Relaxed point defects in GeSiO4 (P3121)

Each is one defect in a periodic cell, named by the atoms that it adds and removes. Nearby atoms may have rearranged, and its site needn't be the most stable one. Unless it was free, the lattice is the bulk crystal's, which may come from another functional.

V in place of one Ge atom (Ge11O48Si12V, charge -1, atomic moments summing to 1.9 μB), loosely relaxed in r2SCAN:
72
Lattice="9.8997 0 0 4.9498 8.5734 0 0 0 11.0591" pbc="T T T"
Ge 1.377 2.342 0.01
Ge 6.318 2.348 0.002
Ge 8.746 6.621 0.033
O 5.472 6.757 0.516
O 3.016 2.593 0.552
O 7.946 2.575 0.595
O 10.387 6.837 0.604
O 5.373 1.735 1.334
O 7.799 5.953 1.341
O 12.767 6.011 1.327
O 10.312 1.765 1.355
Si 3.82 1.905 1.809
Si 6.255 6.17 1.831
Si 11.248 6.243 1.847
Si 8.792 1.997 1.862
O 3.236 0.487 2.213
O 5.689 4.69 2.237
O 8.221 0.557 2.343
O 10.684 4.818 2.368
O 3.721 2.93 3.082
O 8.673 3.04 3.101
O 6.068 7.128 3.08
O 11.183 7.28 3.091
Ge 4.728 4.241 3.638
Ge 7.242 0.001 3.686
Ge 9.676 4.334 3.731
V 7.114 8.569 3.686
O 6.231 1.295 4.278
O 1.122 1.444 4.281
O 3.724 5.537 4.265
O 8.674 5.65 4.285
O 5.732 3.759 5.004
O 13.17 8.021 5.032
O 10.634 3.879 5.131
O 8.179 8.086 5.168
Si 6.296 2.332 5.522
Si 11.204 2.399 5.533
Si 3.843 6.578 5.506
Si 8.77 6.668 5.563
O 2.848 2.615 6.025
O 7.817 2.561 6.039
O 5.365 6.806 6.009
O 10.323 6.839 6.038
O 5.438 1.736 6.765
O 10.421 1.808 6.846
O 7.967 5.972 6.817
O 12.899 5.998 6.773
Ge 3.796 1.95 7.335
Ge 8.778 1.984 7.391
Ge 6.327 6.23 7.357
Ge 11.271 6.227 7.369
O 5.673 4.715 7.941
O 3.198 0.439 7.973
O 8.169 0.448 7.968
O 10.652 4.719 7.998
O 3.79 3.055 8.704
O 8.712 3.105 8.742
O 6.248 7.366 8.7
O 11.237 7.359 8.715
Si 2.252 0 9.214
Si 7.23 0.002 9.216
Si 4.737 4.272 9.191
Si 9.689 4.302 9.236
O 1.295 1.208 9.724
O 6.282 1.215 9.715
O 3.757 5.469 9.683
O 8.739 5.519 9.72
O 5.698 3.855 10.43
O 10.624 3.858 10.486
O 8.143 8.133 10.459
O 13.119 8.128 10.464
Ge 3.827 6.589 11.035

V in place of one Ge atom (Ge11O48Si12V, atomic moments summing to 0.9 μB), loosely relaxed in r2SCAN:
72
Lattice="9.8997 0 0 4.9498 8.5734 0 0 0 11.0591" pbc="T T T"
O 2.987 2.591 0.562
O 7.936 2.554 0.586
O 5.453 6.827 0.586
O 10.401 6.844 0.593
O 5.353 1.744 1.342
O 10.306 1.733 1.34
O 7.826 6.006 1.341
O 12.774 6.021 1.347
Si 3.824 1.99 1.82
Si 8.779 1.954 1.839
Si 6.292 6.2 1.826
Si 11.247 6.243 1.844
O 8.207 0.519 2.335
O 3.204 0.583 2.318
O 5.734 4.759 2.313
O 10.678 4.807 2.337
O 3.716 3.008 3.081
O 8.683 2.981 3.095
O 6.172 7.203 3.106
O 11.153 7.271 3.099
Ge 7.212 0.001 3.685
Ge 4.736 4.29 3.682
Ge 9.686 4.285 3.688
V 7.159 8.572 3.686
O 6.2 1.303 4.269
O 1.219 1.369 4.259
O 3.733 5.596 4.27
O 8.668 5.569 4.287
O 5.725 3.768 5.036
O 13.156 8.057 5.039
O 10.679 3.812 5.06
O 8.148 7.99 5.061
Si 6.295 2.33 5.525
Si 11.24 2.371 5.54
Si 3.829 6.62 5.528
Si 8.774 6.583 5.551
O 7.824 2.549 6.017
O 2.876 2.562 6.023
O 5.357 6.837 6.024
O 10.303 6.832 6.028
O 5.452 1.728 6.776
O 10.402 1.741 6.781
O 7.937 5.976 6.806
O 12.887 6.018 6.781
Ge 3.823 1.951 7.371
Ge 8.77 1.954 7.371
Ge 6.304 6.232 7.374
Ge 11.257 6.235 7.375
O 3.203 0.427 7.961
O 8.153 0.429 7.961
O 5.669 4.711 7.958
O 10.633 4.713 7.964
O 3.778 3.07 8.722
O 8.727 3.077 8.72
O 6.259 7.357 8.722
O 11.209 7.359 8.724
Si 2.261 0 9.214
Si 7.213 0.001 9.215
Si 4.732 4.285 9.213
Si 9.684 4.289 9.213
O 1.306 1.217 9.702
O 6.255 1.215 9.705
O 3.774 5.498 9.704
O 8.727 5.504 9.702
O 5.678 3.861 10.465
O 10.618 3.861 10.471
O 8.149 8.146 10.471
O 13.103 8.146 10.469
Ge 1.354 2.341 11.052
Ge 6.306 2.339 11.053
Ge 8.774 6.621 11.056
Ge 13.72 6.619 11.055

B in place of one Ge atom (BGe11O48Si12, charge -1), loosely relaxed in r2SCAN:
72
Lattice="9.8997 0 0 4.9498 8.5734 0 0 0 11.0591" pbc="T T T"
Ge 1.351 2.311 0.004
Ge 8.787 6.603 0.002
Ge 3.871 6.66 0.049
Ge 6.194 2.272 0.056
O 7.838 2.522 0.596
O 10.433 6.806 0.565
O 2.947 2.468 0.677
O 5.462 6.978 0.691
O 10.223 1.708 1.282
O 7.832 6.047 1.346
O 5.275 1.634 1.406
O 12.792 6.02 1.362
Si 8.72 1.923 1.819
Si 11.255 6.219 1.839
Si 3.751 1.871 1.982
Si 6.37 6.446 1.962
O 8.146 0.491 2.322
O 10.684 4.778 2.312
O 5.768 5 2.435
O 3.175 0.527 2.596
O 8.652 2.954 3.066
O 3.755 3.066 3.092
O 11.132 7.245 3.096
O 6.428 7.506 3.142
B 2.325 -0.001 3.687
Ge 7.153 0.001 3.686
Ge 9.701 4.221 3.667
Ge 4.75 4.356 3.697
O 1.481 1.069 4.228
O 6.18 1.331 4.272
O 8.703 5.509 4.272
O 3.7 5.624 4.297
O 8.117 8.043 4.783
O 10.712 3.573 4.932
O 5.728 3.798 5.056
O 13.094 8.084 5.052
Si 1.417 2.129 5.407
Si 8.699 6.698 5.388
Si 6.301 2.357 5.528
Si 13.67 6.65 5.549
O 2.876 2.531 6.026
O 7.839 2.553 6.005
O 10.224 6.935 5.962
O 5.276 6.858 6.085
O 10.41 1.592 6.676
O 7.899 6.095 6.693
O 5.479 1.768 6.801
O 12.789 6.049 6.771
Ge 8.82 1.913 7.317
Ge 11.146 6.302 7.313
Ge 3.834 1.971 7.367
Ge 6.303 6.256 7.365
O 10.575 4.761 7.912
O 3.25 0.434 7.965
O 8.126 0.44 7.967
O 5.729 4.729 8.011
O 8.797 3.029 8.679
O 3.777 3.116 8.706
O 6.3 7.357 8.736
O 11.157 7.385 8.697
Si 2.306 -0.001 9.212
Si 7.182 0.001 9.215
Si 4.751 4.301 9.24
Si 9.703 4.273 9.189
O 1.346 1.212 9.69
O 6.203 1.189 9.73
O 3.845 5.548 9.742
O 8.728 5.457 9.722
O 10.677 3.84 10.418
O 5.617 3.814 10.522
O 8.201 8.139 10.459
O 13.075 8.136 10.465

B in place of one Ge atom (BGe11O48Si12, charge +1, atomic moments summing to 1.7 μB), loosely relaxed in r2SCAN:
72
Lattice="9.8997 0 0 4.9498 8.5734 0 0 0 11.0591" pbc="T T T"
Ge 6.206 2.265 0.031
Ge 13.744 6.686 0.053
O 10.456 6.824 0.55
O 7.836 2.513 0.599
O 2.904 2.504 0.658
O 5.454 6.992 0.743
O 10.229 1.686 1.28
O 7.883 6.085 1.342
O 5.247 1.632 1.383
O 12.809 6.034 1.385
Si 8.715 1.89 1.806
Si 11.26 6.231 1.833
Si 3.765 2.013 1.925
Si 6.406 6.371 1.898
O 8.151 0.462 2.323
O 10.682 4.78 2.274
O 5.856 5.009 2.535
O 3.12 0.705 2.686
O 8.666 2.911 3.066
O 3.761 3.157 3.055
O 11.1 7.245 3.099
O 6.445 7.533 3.099
Ge 9.715 4.188 3.607
B 2.341 0.001 3.691
Ge 12.086 8.571 3.684
Ge 4.764 4.392 3.761
O 1.494 1.052 4.268
O 6.144 1.323 4.263
O 8.71 5.424 4.305
O 3.707 5.665 4.301
O 8.062 7.882 4.707
O 10.805 3.575 4.838
O 5.728 3.791 5.09
O 13.094 8.109 5.052
Si 8.712 6.562 5.441
Si 1.454 2.212 5.475
Si 6.305 2.338 5.528
Si 13.659 6.68 5.567
O 2.93 2.492 6.035
O 7.855 2.533 5.97
O 10.196 6.94 5.982
O 5.274 6.879 6.094
O 10.4 1.584 6.626
O 7.856 6.064 6.712
O 5.505 1.743 6.814
O 12.78 6.058 6.773
Ge 8.784 1.886 7.307
Ge 11.15 6.31 7.338
Ge 3.884 1.959 7.422
Ge 6.262 6.248 7.397
O 10.548 4.755 7.869
O 3.24 0.423 7.957
O 8.13 0.404 7.952
O 5.713 4.712 8.026
O 8.8 3.009 8.653
O 3.764 3.118 8.735
O 11.145 7.378 8.726
O 6.283 7.358 8.753
Si 7.182 -0.001 9.214
Si 9.688 4.268 9.158
Si 7.249 8.571 9.214
Si 4.745 4.302 9.267
O 1.334 1.212 9.675
O 6.198 1.196 9.703
O 8.71 5.451 9.696
O 3.86 5.568 9.761
O 10.657 3.852 10.396
O 8.188 8.146 10.473
O 13.082 8.169 10.474
O 5.603 3.82 10.56
Ge 11.209 2.319 11.032
Ge 8.832 6.61 11.008

B in place of one Ge atom (BGe11O48Si12, charge +3), loosely relaxed in r2SCAN:
72
Lattice="9.8997 0 0 4.9498 8.5734 0 0 0 11.0591" pbc="T T T"
Ge 11.227 2.344 0.012
Ge 13.618 6.596 0.009
Ge 6.308 2.236 0.102
O 5.403 6.564 0.538
O 10.34 6.897 0.638
O 2.933 2.506 0.671
O 7.883 2.615 0.741
O 7.819 5.574 0.834
Si 6.257 5.262 0.933
O 5.273 1.637 1.36
O 10.272 1.732 1.355
O 12.7 6 1.359
Si 3.773 1.924 1.924
Si 8.774 1.95 1.944
Si 11.179 6.246 1.87
O 8.163 0.505 2.343
O 5.9 4.582 2.331
O 10.596 4.801 2.315
O 3.203 0.539 2.563
O 3.701 3.003 3.129
O 11.105 7.252 3.143
O 6.258 7.792 3.227
O 8.806 2.882 3.271
B 7.6 8.492 3.618
Ge 7.148 0.008 3.694
Ge 4.767 4.29 3.656
Ge 9.71 4.302 3.738
O 1.041 0.36 3.791
O 3.848 5.703 4.122
O 6.157 1.34 4.242
O 8.631 5.578 4.266
O 8.122 8.043 4.772
O 13.134 8.09 5.031
O 5.658 3.793 5.079
O 10.847 4.015 5.06
Si 6.233 2.341 5.52
Si 13.719 6.638 5.453
Si 8.7 6.676 5.458
O 7.753 2.579 6.035
O 5.318 6.835 6.03
O 10.205 6.971 6.01
Si 11.209 3.328 6.452
O 2.873 3.032 6.568
O 12.805 5.985 6.64
O 5.386 1.685 6.744
O 7.879 6.12 6.732
O 10.36 2.02 6.838
Ge 11.231 6.359 7.274
Ge 8.68 1.981 7.378
Ge 6.266 6.261 7.383
Ge 3.894 1.996 7.572
O 10.731 4.563 7.677
O 8.174 0.42 7.954
O 3.147 0.471 7.963
O 5.762 4.733 8.11
O 8.678 3.146 8.712
O 11.265 7.325 8.726
O 6.212 7.372 8.737
O 4.139 2.889 9.078
Si 9.758 4.266 9.107
Si 2.22 0.01 9.222
Si 7.247 0.004 9.219
Si 4.812 4.321 9.342
O 9.07 5.691 9.369
O 1.278 1.234 9.717
O 6.331 1.27 9.71
O 3.717 5.425 9.741
O 10.706 3.867 10.349
O 8.099 8.12 10.478
O 13.111 8.155 10.491
O 5.794 4.029 10.769
Ge 8.844 6.593 10.871

B in place of one Ge atom (BGe11O48Si12, atomic moments summing to 0.9 μB), loosely relaxed in r2SCAN:
72
Lattice="9.8997 0 0 4.9498 8.5734 0 0 0 11.0591" pbc="T T T"
Ge 6.201 2.271 0.044
Ge 3.858 6.677 0.053
O 7.839 2.52 0.592
O 10.438 6.81 0.559
O 2.92 2.447 0.687
O 5.451 7.002 0.717
O 10.225 1.703 1.287
O 7.844 6.063 1.338
O 5.277 1.635 1.406
O 12.797 6.027 1.372
Si 8.714 1.913 1.814
Si 11.255 6.225 1.837
Si 6.379 6.423 1.932
Si 3.772 1.919 1.966
O 8.147 0.483 2.324
O 10.685 4.778 2.3
O 5.792 5.012 2.476
O 3.184 0.544 2.614
O 8.65 2.943 3.066
O 3.759 3.078 3.098
O 11.115 7.25 3.095
O 6.452 7.516 3.136
Ge 9.704 4.21 3.642
B 2.34 0.002 3.686
Ge 7.148 0 3.686
Ge 4.751 4.366 3.726
O 1.502 1.065 4.228
O 6.163 1.325 4.273
O 8.709 5.499 4.265
O 3.695 5.634 4.298
O 8.123 8.025 4.762
O 10.735 3.564 4.898
O 5.728 3.796 5.07
O 13.095 8.092 5.051
Si 1.425 2.15 5.435
Si 8.721 6.651 5.403
Si 6.301 2.349 5.532
Si 13.664 6.659 5.554
O 2.889 2.511 6.032
O 7.844 2.545 5.994
O 10.226 6.937 5.963
O 5.278 6.86 6.078
O 10.398 1.568 6.651
O 7.874 6.114 6.682
O 5.484 1.761 6.808
O 12.79 6.052 6.776
Ge 8.806 1.896 7.314
Ge 11.152 6.304 7.326
Ge 3.849 1.973 7.393
Ge 6.279 6.255 7.378
O 10.558 4.758 7.886
O 3.246 0.432 7.96
O 8.119 0.422 7.96
O 5.729 4.72 8.02
O 8.806 3.011 8.673
O 3.77 3.124 8.721
O 6.297 7.355 8.744
O 11.146 7.381 8.711
Si 2.305 -0.001 9.212
Si 7.176 0.001 9.216
Si 9.699 4.267 9.174
Si 4.749 4.307 9.254
O 1.342 1.214 9.681
O 6.193 1.194 9.718
O 8.721 5.451 9.707
O 3.857 5.567 9.748
O 10.677 3.848 10.408
O 5.601 3.817 10.547
O 8.195 8.141 10.465
O 13.067 8.154 10.474
Ge 11.225 2.312 11.048
Ge 8.802 6.602 11.035

B in place of one Ge atom (BGe11O48Si12, charge +2, atomic moments summing to 0.8 μB), loosely relaxed in r2SCAN:
72
Lattice="9.8997 0 0 4.9498 8.5734 0 0 0 11.0591" pbc="T T T"
Ge 11.248 2.337 0.012
Ge 13.615 6.591 0.001
Ge 6.287 2.235 0.13
O 5.401 6.565 0.512
O 10.352 6.882 0.628
O 2.946 2.493 0.679
O 7.862 2.625 0.752
O 7.812 5.58 0.836
Si 6.249 5.27 0.937
O 10.256 1.745 1.315
O 5.263 1.635 1.389
O 12.704 5.989 1.351
Si 8.78 1.945 1.933
Si 11.185 6.24 1.871
Si 3.746 1.893 1.962
O 8.157 0.505 2.331
O 5.883 4.582 2.323
O 10.604 4.795 2.316
O 3.21 0.512 2.576
O 3.69 3.006 3.142
O 11.118 7.251 3.136
O 8.81 2.876 3.264
O 6.261 7.739 3.25
B 7.516 8.5 3.64
Ge 7.158 0.01 3.691
Ge 4.75 4.292 3.653
Ge 9.702 4.302 3.734
O 1.097 0.364 3.856
O 3.837 5.701 4.132
O 6.172 1.347 4.239
O 8.637 5.582 4.249
O 8.149 8.08 4.788
O 5.664 3.803 5.068
O 10.841 4.016 5.059
O 13.099 8.082 5.054
Si 8.689 6.704 5.424
Si 6.239 2.353 5.508
Si 13.716 6.641 5.457
O 7.757 2.594 6.035
O 10.205 6.966 5.995
O 5.297 6.837 6.061
Si 11.203 3.327 6.446
O 2.867 3.027 6.564
O 12.801 5.972 6.644
O 5.403 1.706 6.746
O 7.89 6.115 6.711
O 10.358 2.02 6.843
Ge 11.224 6.362 7.257
Ge 8.678 1.987 7.377
Ge 6.288 6.263 7.373
Ge 3.9 1.996 7.559
O 10.727 4.56 7.674
O 8.157 0.434 7.962
O 3.176 0.464 7.958
O 5.78 4.738 8.116
O 8.685 3.144 8.719
O 11.25 7.332 8.712
O 6.239 7.37 8.734
O 4.136 2.898 9.063
Si 9.767 4.263 9.111
Si 2.24 0.013 9.215
Si 7.227 0.01 9.221
Si 4.818 4.323 9.335
O 9.066 5.68 9.383
O 1.304 1.241 9.701
O 6.313 1.269 9.731
O 3.718 5.427 9.724
O 10.733 3.863 10.333
O 8.124 8.125 10.469
O 13.096 8.147 10.483
O 5.785 4.032 10.769
Ge 8.844 6.595 10.881

Ga in place of one Si atom (GaGe12O48Si11, charge -1), loosely relaxed in r2SCAN:
72
Lattice="9.8997 0 0 4.9498 8.5734 0 0 0 11.0591" pbc="T T T"
Ge 6.296 2.326 0.001
Ge 8.787 6.709 0.034
O 2.939 2.587 0.587
O 7.916 2.566 0.614
O 5.482 6.797 0.563
O 10.448 6.809 0.6
O 5.323 1.73 1.334
O 12.823 6 1.341
O 10.311 1.82 1.404
O 7.858 6.001 1.372
Si 3.788 1.955 1.814
Si 6.323 6.227 1.831
Si 11.296 6.222 1.842
Si 8.776 1.99 1.867
O 8.228 0.541 2.348
O 5.738 4.797 2.326
O 3.236 0.531 2.352
O 10.725 4.8 2.378
O 3.728 2.976 3.082
O 8.652 3.019 3.12
O 6.185 7.274 3.072
O 11.197 7.263 3.092
Ge 4.741 4.269 3.671
Ge 9.69 4.301 3.702
Ge 7.185 8.572 3.686
Ge 12.186 8.572 3.688
O 1.232 1.297 4.299
O 6.243 1.308 4.278
O 3.701 5.552 4.253
O 8.675 5.595 4.287
O 5.772 3.77 5
O 8.185 8.04 5.022
O 13.173 8.029 5.034
O 10.683 3.775 5.052
Si 1.37 2.343 5.541
Si 6.343 2.346 5.53
Si 3.824 6.579 5.508
Si 8.737 6.614 5.557
O 2.906 2.567 5.996
O 7.871 2.563 6.03
O 5.361 6.745 5.967
O 10.273 6.836 6.036
O 5.497 1.756 6.771
O 10.431 1.77 6.808
O 7.89 5.98 6.783
O 12.864 6 6.76
Ge 3.835 1.862 7.335
Ge 8.81 2.009 7.418
Ge 6.246 6.171 7.39
Ge 11.244 6.244 7.372
O 3.259 0.298 7.774
O 5.615 4.599 7.882
O 8.191 0.471 7.975
O 10.619 4.738 7.997
O 3.771 2.963 8.721
O 8.692 3.163 8.738
O 11.252 7.372 8.709
O 6.03 7.188 8.771
Si 4.71 4.203 9.171
Ga 7.123 8.571 9.214
Si 12.212 8.571 9.218
Si 9.658 4.366 9.26
O 6.302 1.197 9.723
O 1.078 1.379 9.661
O 3.741 5.404 9.693
O 8.717 5.605 9.71
O 5.671 3.832 10.435
O 13.139 8.097 10.462
O 10.563 3.969 10.55
O 8.212 8.273 10.652
Ge 11.195 2.396 11.041
Ge 3.862 6.557 11.013

Ga in place of one Si atom (GaGe12O48Si11, charge +1, atomic moments summing to 1.7 μB), loosely relaxed in r2SCAN:
72
Lattice="9.8997 0 0 4.9498 8.5734 0 0 0 11.0591" pbc="T T T"
Ge 6.306 2.319 0.007
Ge 11.193 2.441 0.046
Ge 8.84 6.642 0.041
O 5.504 6.802 0.526
O 2.954 2.577 0.578
O 7.928 2.568 0.608
O 10.483 6.805 0.591
O 5.327 1.718 1.333
O 10.306 1.802 1.421
O 7.859 6.035 1.368
O 12.839 6.009 1.368
Si 3.803 1.958 1.824
Si 6.311 6.232 1.823
Si 8.756 1.981 1.877
Si 11.309 6.223 1.864
O 3.216 0.526 2.329
O 8.213 0.532 2.344
O 5.736 4.8 2.313
O 10.723 4.794 2.371
O 3.726 2.975 3.089
O 8.655 3.018 3.122
O 6.174 7.281 3.059
O 11.174 7.265 3.102
Ge 7.219 0.003 3.688
Ge 4.744 4.274 3.666
Ge 9.696 4.297 3.707
Ge 7.176 8.57 3.685
O 3.699 5.558 4.239
O 1.218 1.285 4.307
O 6.225 1.318 4.266
O 8.673 5.594 4.285
O 5.761 3.782 5.015
O 8.16 8.04 5.048
O 13.151 8.039 5.041
O 10.68 3.766 5.065
Si 1.355 2.329 5.547
Si 6.356 2.354 5.51
Si 13.7 6.586 5.491
Si 8.749 6.609 5.552
O 5.353 6.757 5.941
O 2.905 2.519 5.998
O 7.887 2.563 6.003
O 10.273 6.842 6.044
O 5.534 1.763 6.782
O 10.448 1.758 6.843
O 7.898 5.987 6.795
O 12.878 5.993 6.761
Ge 3.891 1.925 7.327
Ge 6.234 6.129 7.325
Ge 8.799 2.001 7.399
Ge 11.259 6.247 7.369
O 3.317 0.326 7.848
O 5.615 4.597 7.918
O 8.196 0.462 7.976
O 10.627 4.736 7.983
O 3.753 2.974 8.733
O 8.686 3.154 8.722
O 5.992 7.205 8.7
O 11.243 7.373 8.712
Si 4.698 4.212 9.213
Si 9.651 4.356 9.222
Ga 7.068 8.568 9.215
Si 12.206 8.572 9.217
O 6.288 1.195 9.721
O 1.058 1.377 9.718
O 3.733 5.418 9.708
O 8.708 5.6 9.688
O 5.667 3.829 10.456
O 10.558 3.97 10.524
O 13.148 8.111 10.46
O 8.262 8.24 10.585
Ge 3.852 6.571 11.032

Ga in place of one Si atom (GaGe12O48Si11, charge +3, atomic moments summing to 1.7 μB), loosely relaxed in r2SCAN:
72
Lattice="9.8997 0 0 4.9498 8.5734 0 0 0 11.0591" pbc="T T T"
Ge 6.156 2.353 0.026
Ge 8.729 6.775 0.27
O 7.806 2.551 0.57
O 5.396 6.784 0.554
O 10.392 6.772 0.791
O 2.915 2.861 0.868
Ge 11.144 3.291 0.891
O 12.798 5.886 1.296
O 5.243 1.718 1.377
O 10.203 1.924 1.4
O 7.723 5.929 1.384
Si 8.63 1.981 1.835
Si 6.183 6.22 1.849
Si 11.355 6.207 1.922
Si 3.767 1.972 1.962
O 8.147 0.51 2.292
O 3.076 0.558 2.324
O 10.812 4.596 2.273
O 5.653 4.772 2.377
O 8.522 3.022 3.096
O 6.071 7.26 3.088
O 11.292 7.14 3.232
O 3.822 2.849 3.35
Ge 2.113 0 3.687
Ge 7.233 0.02 3.699
Ge 9.658 4.182 3.705
Ge 4.67 4.31 3.731
O 8.843 5.677 4.027
O 6.295 1.4 4.274
O 3.583 5.534 4.319
O 1.122 1.272 4.364
O 8.15 8.012 4.941
O 10.679 3.771 5.045
O 13.216 8.118 5.034
O 5.838 3.946 5.17
Si 8.789 6.607 5.367
Si 13.694 6.652 5.49
Si 6.404 2.35 5.571
Si 11.227 2.323 5.59
O 5.37 6.68 5.888
O 2.879 2.537 5.993
O 10.257 6.875 5.992
O 7.888 2.716 6.088
Ge 6.257 5.311 6.491
O 7.936 5.763 6.5
O 5.518 1.836 6.786
O 12.91 6.156 6.827
O 10.422 1.869 6.924
Ge 3.831 1.879 7.306
Ge 11.253 6.273 7.287
Ge 8.802 2.142 7.494
O 3.419 0.223 7.65
O 8.112 0.626 8.042
O 5.751 4.608 7.968
O 10.673 4.811 8.008
O 11.025 7.555 8.58
O 3.744 2.992 8.666
O 8.699 3.32 8.809
O 6.224 7.488 8.942
Ga 9.129 7.956 8.989
O 0.811 0.035 9.148
Si 4.678 4.221 9.148
Si 7.174 0.097 9.23
Si 9.689 4.519 9.262
O 3.73 5.473 9.578
O 8.904 5.954 9.645
O 6.094 1.176 9.763
O 12.964 8.033 10.437
O 5.562 3.864 10.464
O 10.574 4.143 10.568
O 8.47 8.339 10.624
Ge 3.797 6.535 10.974

Ga in place of one Si atom (GaGe12O48Si11, atomic moments summing to 0.8 μB), loosely relaxed in r2SCAN:
72
Lattice="9.8997 0 0 4.9498 8.5734 0 0 0 11.0591" pbc="T T T"
Ge 6.3 2.321 0.009
Ge 11.192 2.428 0.022
Ge 8.828 6.657 0.035
O 5.49 6.8 0.539
O 2.948 2.58 0.583
O 7.92 2.569 0.616
O 10.472 6.813 0.597
O 5.322 1.719 1.336
O 10.308 1.811 1.415
O 7.854 6.036 1.364
O 12.831 6.002 1.356
Si 3.794 1.957 1.824
Si 6.309 6.235 1.826
Si 8.767 1.986 1.875
Si 11.304 6.22 1.857
O 3.217 0.529 2.338
O 8.219 0.536 2.345
O 5.743 4.799 2.319
O 10.717 4.796 2.368
O 3.729 2.976 3.091
O 8.654 3.016 3.127
O 6.175 7.279 3.064
O 11.186 7.26 3.101
Ge 4.745 4.274 3.667
Ge 9.694 4.297 3.705
Ge 7.176 8.571 3.687
Ge 12.178 8.572 3.688
O 3.701 5.556 4.242
O 1.22 1.288 4.305
O 6.234 1.313 4.269
O 8.677 5.597 4.28
O 5.76 3.774 5.012
O 8.162 8.041 5.043
O 13.164 8.035 5.036
O 10.687 3.77 5.059
Si 1.355 2.332 5.545
Si 6.352 2.35 5.515
Si 3.814 6.583 5.497
Si 8.742 6.61 5.55
O 2.902 2.524 6.002
O 7.88 2.565 6.014
O 5.358 6.752 5.953
O 10.271 6.844 6.037
O 5.523 1.753 6.775
O 10.438 1.764 6.831
O 7.897 5.985 6.789
O 12.87 5.997 6.756
Ge 3.878 1.912 7.333
Ge 6.24 6.141 7.349
Ge 8.8 2.004 7.408
Ge 11.251 6.246 7.365
O 3.317 0.319 7.848
O 5.614 4.594 7.901
O 8.188 0.47 7.976
O 10.627 4.737 7.984
O 3.767 2.967 8.736
O 8.688 3.16 8.728
O 6.013 7.193 8.724
O 11.24 7.376 8.705
Si 4.709 4.211 9.199
Si 9.66 4.359 9.234
Ga 7.065 8.57 9.218
Si 12.204 8.572 9.217
O 6.287 1.194 9.726
O 1.068 1.382 9.7
O 3.737 5.411 9.701
O 8.717 5.604 9.689
O 5.671 3.83 10.451
O 10.561 3.975 10.535
O 13.138 8.102 10.459
O 8.265 8.25 10.586
Ge 3.851 6.566 11.023

Ga in place of one Si atom (GaGe12O48Si11, charge +2, atomic moments summing to 0.8 μB), loosely relaxed in r2SCAN:
72
Lattice="9.8997 0 0 4.9498 8.5734 0 0 0 11.0591" pbc="T T T"
Ge 6.159 2.364 0.025
Ge 8.762 6.82 0.284
O 5.428 6.777 0.515
O 7.776 2.593 0.649
O 2.847 2.846 0.788
O 10.423 6.826 0.773
Ge 11.085 3.305 0.887
O 5.181 1.711 1.322
O 12.795 5.897 1.287
O 10.176 1.921 1.412
O 7.769 5.976 1.423
Si 6.196 6.214 1.832
Si 3.711 1.992 1.909
Si 8.609 1.97 1.879
Si 11.354 6.207 1.918
O 8.13 0.495 2.325
O 3.036 0.571 2.289
O 10.761 4.618 2.272
O 5.646 4.767 2.303
O 8.543 2.997 3.146
O 6.064 7.264 3.067
O 11.268 7.118 3.235
O 3.73 2.909 3.25
Ge 4.733 4.262 3.714
Ge 7.08 8.555 3.678
Ge 12.164 8.561 3.739
Ge 9.659 4.164 3.772
O 8.764 5.573 4.216
O 6.264 1.342 4.294
O 3.683 5.557 4.256
O 1.164 1.233 4.426
O 8.224 8.001 4.883
O 10.77 3.753 5.032
O 5.845 3.856 5.021
O 13.203 8.074 5.056
Si 6.429 2.413 5.516
Si 3.829 6.609 5.477
Si 8.837 6.635 5.452
Si 1.401 2.316 5.622
O 5.397 6.785 5.902
O 2.954 2.545 6
O 7.968 2.671 5.989
O 10.349 6.855 5.969
O 8.002 6.015 6.749
O 5.64 1.883 6.815
O 12.953 6.056 6.794
O 10.478 1.907 6.966
Ge 6.29 5.963 7.128
Ge 3.959 1.918 7.298
Ge 11.321 6.326 7.331
O 3.507 0.251 7.502
Ge 8.811 2.157 7.452
O 5.644 4.576 7.917
O 10.669 4.861 8.019
O 8.19 0.645 8.069
O 6.523 7.168 8.552
O 11.143 7.534 8.603
O 3.754 2.953 8.712
O 8.672 3.366 8.75
Ga 8.374 7.806 8.906
O 5.479 7.916 8.977
Si 7.19 0.104 9.22
Si 4.65 4.215 9.181
Si 9.661 4.55 9.235
O 3.712 5.477 9.601
O 6.174 1.246 9.738
O 8.82 5.952 9.66
O 5.569 3.889 10.476
O 12.997 8.098 10.475
O 10.49 4.169 10.578
O 8.312 8.334 10.624
Ge 3.798 6.577 10.974
